Relaxed structures from a DFT study of GaAs (F-43m); in biaxial tension in (110)

They can include metastable forms, forms that only their symmetry keeps from distorting, and reference structures, such as a clean host or a free molecule. Many lattices were held, and may come from another functional.

The crystal (GaAs), relaxed in r2SCAN with its biaxial tensile strain held at 0.8% and its other strains free:
{"group": "Imm2", "cell": {"a": 3.994, "b": 4.041, "c": 5.715}, "sites": [["As", "2b", 0, 0.5, 0.7507], ["Ga", "2a", 0, 0, 0.9993]]}

The crystal (GaAs), relaxed in r2SCAN with its biaxial tensile strain held at 2% and its other strains free:
{"group": "Imm2", "cell": {"a": 3.972, "b": 4.089, "c": 5.783}, "sites": [["As", "2a", 0, 0, 0.7517], ["Ga", "2b", 0, 0.5, 0.9983]]}

The crystal (GaAs), relaxed in r2SCAN with its biaxial tensile strain held at 4% and its other strains free:
{"group": "Imm2", "cell": {"a": 3.945, "b": 4.17, "c": 5.897}, "sites": [["As", "2b", 0, 0.5, 0.7527], ["Ga", "2a", 0, 0, 0.9973]]}

The crystal (GaAs), relaxed in r2SCAN with its biaxial tensile strain held at 6% and its other strains free:
{"group": "Imm2", "cell": {"a": 3.92, "b": 4.25, "c": 6.01}, "sites": [["As", "2b", 0, 0.5, 0.7535], ["Ga", "2a", 0, 0, 0.9965]]}

The crystal (GaAs), relaxed in r2SCAN with its biaxial tensile strain held at 8% and its other strains free:
{"group": "Imm2", "cell": {"a": 3.902, "b": 4.33, "c": 6.124}, "sites": [["As", "2b", 0, 0.5, 0.7536], ["Ga", "2a", 0, 0, 0.9964]]}

The crystal (GaAs), relaxed in r2SCAN with its biaxial tensile strain held at 10% and its other strains free:
{"group": "Imm2", "cell": {"a": 3.884, "b": 4.41, "c": 6.237}, "sites": [["As", "2b", 0, 0.5, 0.7537], ["Ga", "2a", 0, 0, 0.9963]]}

The crystal (GaAs), relaxed in r2SCAN with its biaxial tensile strain held at 12% and its other strains free:
{"group": "Imm2", "cell": {"a": 3.874, "b": 4.49, "c": 6.35}, "sites": [["As", "2b", 0, 0.5, 0.7528], ["Ga", "2a", 0, 0, 0.9972]]}

The crystal (GaAs), relaxed in r2SCAN with its biaxial tensile strain held at 14% and its other strains free:
{"group": "Imm2", "cell": {"a": 3.863, "b": 4.571, "c": 6.464}, "sites": [["As", "2b", 0, 0.5, 0.752], ["Ga", "2a", 0, 0, 0.998]]}

The crystal (GaAs), relaxed in r2SCAN with its biaxial tensile strain held at 18% and its other strains free:
{"group": "Imm2", "cell": {"a": 3.845, "b": 4.731, "c": 6.691}, "sites": [["As", "2b", 0, 0.5, 0.7488], ["Ga", "2a", 0, 0, 0.0012]]}

The crystal (GaAs), relaxed in r2SCAN with its biaxial tensile strain held at 20% and its other strains free:
{"group": "Imm2", "cell": {"a": 3.84, "b": 4.811, "c": 6.804}, "sites": [["As", "2b", 0, 0.5, 0.7463], ["Ga", "2a", 0, 0, 0.0037]]}

The crystal (GaAs), relaxed in r2SCAN with its biaxial tensile strain held at 16% and its other strains free:
{"group": "Imm2", "cell": {"a": 3.853, "b": 4.651, "c": 6.577}, "sites": [["As", "2b", 0, 0.5, 0.7505], ["Ga", "2a", 0, 0, 0.9995]]}

The crystal (GaAs), relaxed in PBEsol with its biaxial tensile strain held at 0.8% and its other strains free:
{"group": "Imm2", "cell": {"a": 3.987, "b": 4.035, "c": 5.707}, "sites": [["As", "2a", 0, 0, 0.7508], ["Ga", "2b", 0, 0.5, 0.9992]]}

The crystal (GaAs), relaxed in PBEsol with its biaxial tensile strain held at 2% and its other strains free:
{"group": "Imm2", "cell": {"a": 3.964, "b": 4.083, "c": 5.775}, "sites": [["As", "2b", 0, 0.5, 0.7518], ["Ga", "2a", 0, 0, 0.9982]]}

The crystal (GaAs), relaxed in PBEsol with its biaxial tensile strain held at 4% and its other strains free:
{"group": "Imm2", "cell": {"a": 3.933, "b": 4.164, "c": 5.888}, "sites": [["As", "2b", 0, 0.5, 0.7531], ["Ga", "2a", 0, 0, 0.9969]]}

The crystal (GaAs), relaxed in PBEsol with its biaxial tensile strain held at 6% and its other strains free:
{"group": "Imm2", "cell": {"a": 3.908, "b": 4.244, "c": 6.001}, "sites": [["As", "2a", 0, 0, 0.7538], ["Ga", "2b", 0, 0.5, 0.9962]]}

The crystal (GaAs), relaxed in PBEsol with its biaxial tensile strain held at 8% and its other strains free:
{"group": "Imm2", "cell": {"a": 3.881, "b": 4.324, "c": 6.115}, "sites": [["As", "2b", 0, 0.5, 0.7547], ["Ga", "2a", 0, 0, 0.9953]]}

The crystal (GaAs), relaxed in PBEsol with its biaxial tensile strain held at 10% and its other strains free:
{"group": "Imm2", "cell": {"a": 3.864, "b": 4.404, "c": 6.228}, "sites": [["As", "2b", 0, 0.5, 0.7546], ["Ga", "2a", 0, 0, 0.9954]]}

The crystal (GaAs), relaxed in PBEsol with its biaxial tensile strain held at 12% and its other strains free:
{"group": "Imm2", "cell": {"a": 3.843, "b": 4.484, "c": 6.341}, "sites": [["As", "2a", 0, 0, 0.7548], ["Ga", "2b", 0, 0.5, 0.9952]]}

The crystal (GaAs), relaxed in PBEsol with its biaxial tensile strain held at 14% and its other strains free:
{"group": "Imm2", "cell": {"a": 3.825, "b": 4.564, "c": 6.454}, "sites": [["As", "2b", 0, 0.5, 0.7544], ["Ga", "2a", 0, 0, 0.9956]]}

The crystal (GaAs), relaxed in PBEsol with its biaxial tensile strain held at 16% and its other strains free:
{"group": "Imm2", "cell": {"a": 3.807, "b": 4.644, "c": 6.567}, "sites": [["As", "2b", 0, 0.5, 0.7538], ["Ga", "2a", 0, 0, 0.9962]]}

The crystal (GaAs), relaxed in PBEsol with its biaxial tensile strain held at 20% and its other strains free:
{"group": "Imm2", "cell": {"a": 3.711, "b": 4.804, "c": 6.794}, "sites": [["As", "2b", 0, 0.5, 0.7554], ["Ga", "2a", 0, 0, 0.9946]]}

The crystal (GaAs), relaxed in PBEsol with its biaxial tensile strain held at 18% and its other strains free:
{"group": "Imm2", "cell": {"a": 3.778, "b": 4.724, "c": 6.681}, "sites": [["As", "2a", 0, 0, 0.7535], ["Ga", "2b", 0, 0.5, 0.9965]]}

The crystal (GaAs), relaxed in RPBE with its biaxial tensile strain held at 0.8% and its other strains free:
{"group": "Imm2", "cell": {"a": 4.091, "b": 4.138, "c": 5.852}, "sites": [["As", "2b", 0, 0.5, 0.7507], ["Ga", "2a", 0, 0, 0.9993]]}

The crystal (GaAs), relaxed in RPBE with its biaxial tensile strain held at 2% and its other strains free:
{"group": "Imm2", "cell": {"a": 4.071, "b": 4.187, "c": 5.921}, "sites": [["As", "2b", 0, 0.5, 0.7515], ["Ga", "2a", 0, 0, 0.9985]]}

The crystal (GaAs), relaxed in RPBE with its biaxial tensile strain held at 4% and its other strains free:
{"group": "Imm2", "cell": {"a": 4.044, "b": 4.269, "c": 6.037}, "sites": [["As", "2a", 0, 0, 0.7524], ["Ga", "2b", 0, 0.5, 0.9976]]}

The crystal (GaAs), relaxed in RPBE with its biaxial tensile strain held at 6% and its other strains free:
{"group": "Imm2", "cell": {"a": 4.023, "b": 4.351, "c": 6.154}, "sites": [["As", "2b", 0, 0.5, 0.7529], ["Ga", "2a", 0, 0, 0.9971]]}

The crystal (GaAs), relaxed in RPBE with its biaxial tensile strain held at 8% and its other strains free:
{"group": "Imm2", "cell": {"a": 4.005, "b": 4.433, "c": 6.27}, "sites": [["As", "2a", 0, 0, 0.7531], ["Ga", "2b", 0, 0.5, 0.9969]]}

The crystal (GaAs), relaxed in RPBE with its biaxial tensile strain held at 10% and its other strains free:
{"group": "Imm2", "cell": {"a": 3.991, "b": 4.515, "c": 6.386}, "sites": [["As", "2b", 0, 0.5, 0.7528], ["Ga", "2a", 0, 0, 0.9972]]}

The crystal (GaAs), relaxed in RPBE with its biaxial tensile strain held at 12% and its other strains free:
{"group": "Imm2", "cell": {"a": 3.976, "b": 4.598, "c": 6.502}, "sites": [["As", "2b", 0, 0.5, 0.7524], ["Ga", "2a", 0, 0, 0.9976]]}

The crystal (GaAs), relaxed in RPBE with its biaxial tensile strain held at 14% and its other strains free:
{"group": "Imm2", "cell": {"a": 3.967, "b": 4.68, "c": 6.618}, "sites": [["As", "2b", 0, 0.5, 0.7512], ["Ga", "2a", 0, 0, 0.9988]]}

The crystal (GaAs), relaxed in RPBE with its biaxial tensile strain held at 18% and its other strains free:
{"group": "Imm2", "cell": {"a": 3.948, "b": 4.844, "c": 6.85}, "sites": [["As", "2b", 0, 0.5, 0.748], ["Ga", "2a", 0, 0, 0.002]]}

The crystal (GaAs), relaxed in RPBE with its biaxial tensile strain held at 20% and its other strains free:
{"group": "Imm2", "cell": {"a": 3.944, "b": 4.926, "c": 6.966}, "sites": [["As", "2b", 0, 0.5, 0.7453], ["Ga", "2a", 0, 0, 0.0047]]}

The crystal (GaAs), relaxed in RPBE with its biaxial tensile strain held at 16% and its other strains free:
{"group": "Imm2", "cell": {"a": 3.958, "b": 4.762, "c": 6.734}, "sites": [["As", "2b", 0, 0.5, 0.7497], ["Ga", "2a", 0, 0, 0.0003]]}
